Relaxed surfaces of TaMg2Au3O6 (C2/m)

Miller indices refer to the conventional cell with roughly a = 5.4 Å, b = 9.3 Å, c = 6.5 Å, beta = 106.2°. A slab's termination, or an adsorbate's site, needn't be the most stable one. Unless it was free, the lattice is the bulk crystal's, which may come from another functional.

A (010) slab (9 Au, 6 Mg, 18 O and 3 Ta atoms), relaxed in r2SCAN:
36
Lattice="5.3842 0 0 -1.7967 6.1655 0 0 0 27.3126" pbc="T T F"
Au 1.794 3.083 7.546
Mg 0 0 7.628
O 1.691 1.031 7.56
O 1.896 5.135 7.56
Ta 2.692 0 8.918
O 4.394 1.043 8.998
Au -0.898 3.083 9.039
O -0.806 5.122 8.998
O 1.85 1.008 10.471
O 1.738 5.158 10.471
Mg 0 0 10.576
Au 1.794 3.083 10.561
Mg 2.692 0 12.082
Au -0.898 3.083 12.12
O 4.531 1.02 12.166
O -0.943 5.146 12.166
Ta 0 0 13.656
O 1.717 1.015 13.656
Au 1.794 3.083 13.656
O 1.871 5.15 13.656
O 4.531 1.02 15.147
O -0.943 5.146 15.147
Mg 2.692 0 15.23
Au -0.898 3.083 15.192
Mg 0 0 16.737
O 1.85 1.008 16.842
Au 1.794 3.083 16.751
O 1.738 5.158 16.842
O 4.394 1.043 18.315
Au -0.898 3.083 18.273
O -0.806 5.122 18.315
Ta 2.692 0 18.394
Mg 0 0 19.684
O 1.691 1.031 19.752
Au 1.794 3.083 19.767
O 1.896 5.135 19.752

A (100) slab (12 Au, 8 Mg, 24 O and 4 Ta atoms), relaxed in r2SCAN:
48
Lattice="6.4219 0 0 0 9.3098 0 0 0 23.9574" pbc="T T F"
O 1.985 0 7.502
O 2.113 3.167 7.629
O 2.113 6.143 7.629
Au 3.893 0 8.075
Mg 1 1.535 8.121
Au 4.121 3.16 8.108
Au 4.121 6.15 8.108
Mg 1 7.775 8.121
Ta 1.154 4.655 8.344
O 6.137 3.24 8.502
O 6.137 6.07 8.502
O 5.913 0 8.653
O 1.158 1.468 10.187
O 1.348 4.655 10.216
O 1.158 7.842 10.187
Ta 6.255 0 10.561
Au 3.158 1.544 10.687
Mg 6.397 3.085 10.705
Mg 6.397 6.224 10.705
Au 3.158 7.765 10.687
Au 3.346 4.655 10.785
O 5.159 1.526 11.204
O 5.159 7.784 11.204
O 5.29 4.655 11.378
O 0.379 0 12.579
O 0.51 3.129 12.753
O 0.51 6.181 12.753
Au 2.322 0 13.173
Mg 5.693 1.569 13.253
Au 2.51 3.111 13.27
Au 2.51 6.199 13.27
Mg 5.693 7.74 13.253
Ta 5.835 4.655 13.396
O 4.32 0 13.741
O 4.51 3.187 13.771
O 4.51 6.123 13.771
O 6.178 4.655 15.305
O 5.953 1.415 15.455
O 5.953 7.895 15.455
Ta 4.515 0 15.613
Au 1.547 1.495 15.849
Mg 4.669 3.12 15.836
Mg 4.669 6.19 15.836
Au 1.547 7.815 15.849
Au 1.775 4.655 15.882
O 3.556 1.488 16.328
O 3.556 7.822 16.328
O 3.684 4.655 16.455

A (13-1) slab (12 Au, 8 Mg, 24 O and 4 Ta atoms), relaxed in r2SCAN:
48
Lattice="7.1333 0 0 3.0714 8.3903 0 0 0 23.9397" pbc="T T F"
O 2.551 1.365 7.541
O 8.341 3.984 7.625
O 6.977 6.865 7.593
Au 5.245 5.974 8.043
Mg 4.181 0.308 8.126
Au 0.804 0.447 8.126
Au 6.504 3.187 8.105
Mg 8.585 5.931 8.12
Ta 2.759 3.111 8.315
O 4.66 2.399 8.526
O 3.446 4.971 8.451
O 9.244 7.93 8.696
O 4.028 0.184 10.19
O 2.597 3.018 10.194
O 8.424 5.846 10.179
Ta 8.855 7.736 10.627
Au 0.81 2.138 10.741
Mg 4.493 2.172 10.668
Au 6.635 4.948 10.708
Mg 3.144 5 10.668
Au 5.28 7.74 10.689
O 6.203 1.207 11.231
O 3.454 6.942 11.211
O 4.866 4.094 11.329
O 8.41 7.522 12.611
O 4.002 2.018 12.709
O 2.689 4.674 12.728
Au 2.261 1.087 13.198
Au 6.641 6.668 13.232
Mg 5.712 1.053 13.272
Ta 4.421 3.879 13.312
Au 7.996 3.875 13.251
Mg 2.998 6.615 13.272
O 0.474 0.207 13.745
O 6.177 3.042 13.75
O 4.852 5.77 13.76
O 4.032 3.686 15.243
O 5.544 0.826 15.414
O 2.697 6.645 15.488
Ta 0.312 0.114 15.624
Au 3.701 0.038 15.835
Au 2.267 2.779 15.814
Mg 6.024 2.917 15.813
Mg 4.691 5.684 15.82
Au 8.031 5.642 15.896
O 6.299 4.751 16.347
O 4.935 7.632 16.315
O 7.654 1.86 16.399

A (110) slab (18 Au, 12 Mg, 36 O and 6 Ta atoms), relaxed in r2SCAN:
72
Lattice="6.4219 0 0 1.5064 10.6487 0 0 0 28.4579" pbc="T T F"
O 6.038 1.093 8.046
O 6.94 6.407 8.075
Au 4.548 6.674 8.086
Mg 0.77 2.607 8.391
Mg 1.751 7.878 8.455
O 1.988 4.126 8.601
O 2.801 9.526 8.595
Au 3.959 4.003 8.98
Au 4.756 9.277 8.975
O 5.943 3.816 9.414
O 6.745 9.072 9.381
Ta 6.406 0.051 9.509
Ta 0.794 5.355 9.607
O 1.304 1.537 9.996
O 2.023 6.857 10.166
Au 3.288 1.312 10.42
Au 3.984 6.628 10.708
O 5.257 1.048 10.863
O 6.002 6.347 10.931
Mg 6.484 2.707 11.237
Mg 7.197 8.071 11.256
O 1.281 4.366 11.397
O 2 9.726 11.382
Au 3.211 4.019 11.983
Au 3.93 9.423 11.965
O 5.184 3.727 12.528
O 5.898 9.081 12.538
Mg 5.707 0.095 12.677
Mg 6.474 5.41 12.71
O 0.494 1.769 13.044
O 1.229 7.114 13.08
Au 2.48 1.453 13.485
Au 3.219 6.795 13.508
O 4.469 1.242 13.964
O 5.209 6.57 13.973
Ta 5.684 2.798 14.228
Ta 6.407 8.156 14.23
O 6.881 4.384 14.485
O 7.621 9.712 14.494
Au 2.45 4.159 14.95
Au 3.188 9.501 14.973
O 4.44 3.841 15.378
O 5.175 9.185 15.414
Mg 5.616 5.545 15.748
Mg 4.877 0.21 15.78
O 6.192 1.873 15.92
O 6.906 7.227 15.93
Au 1.739 1.531 16.493
Au 2.458 6.936 16.475
O 3.669 1.229 17.076
O 4.388 6.588 17.061
Mg 4.893 2.883 17.202
Mg 5.607 8.247 17.221
O 6.089 4.607 17.527
O 6.834 9.906 17.595
Au 1.684 4.326 17.75
Au 2.381 9.642 18.038
O 3.646 4.098 18.292
O 4.364 9.418 18.462
Ta 4.178 0.255 18.949
Ta 4.875 5.6 18.851
O 6.147 7.139 19.044
O 5.346 1.882 19.077
Au 0.913 1.678 19.483
Au 1.709 6.951 19.478
O 2.868 1.428 19.862
O 3.681 6.828 19.857
Mg 3.918 3.076 20.003
Mg 4.898 8.347 20.067
Au 1.12 4.28 20.372
O 5.15 4.548 20.383
O 6.053 9.861 20.412
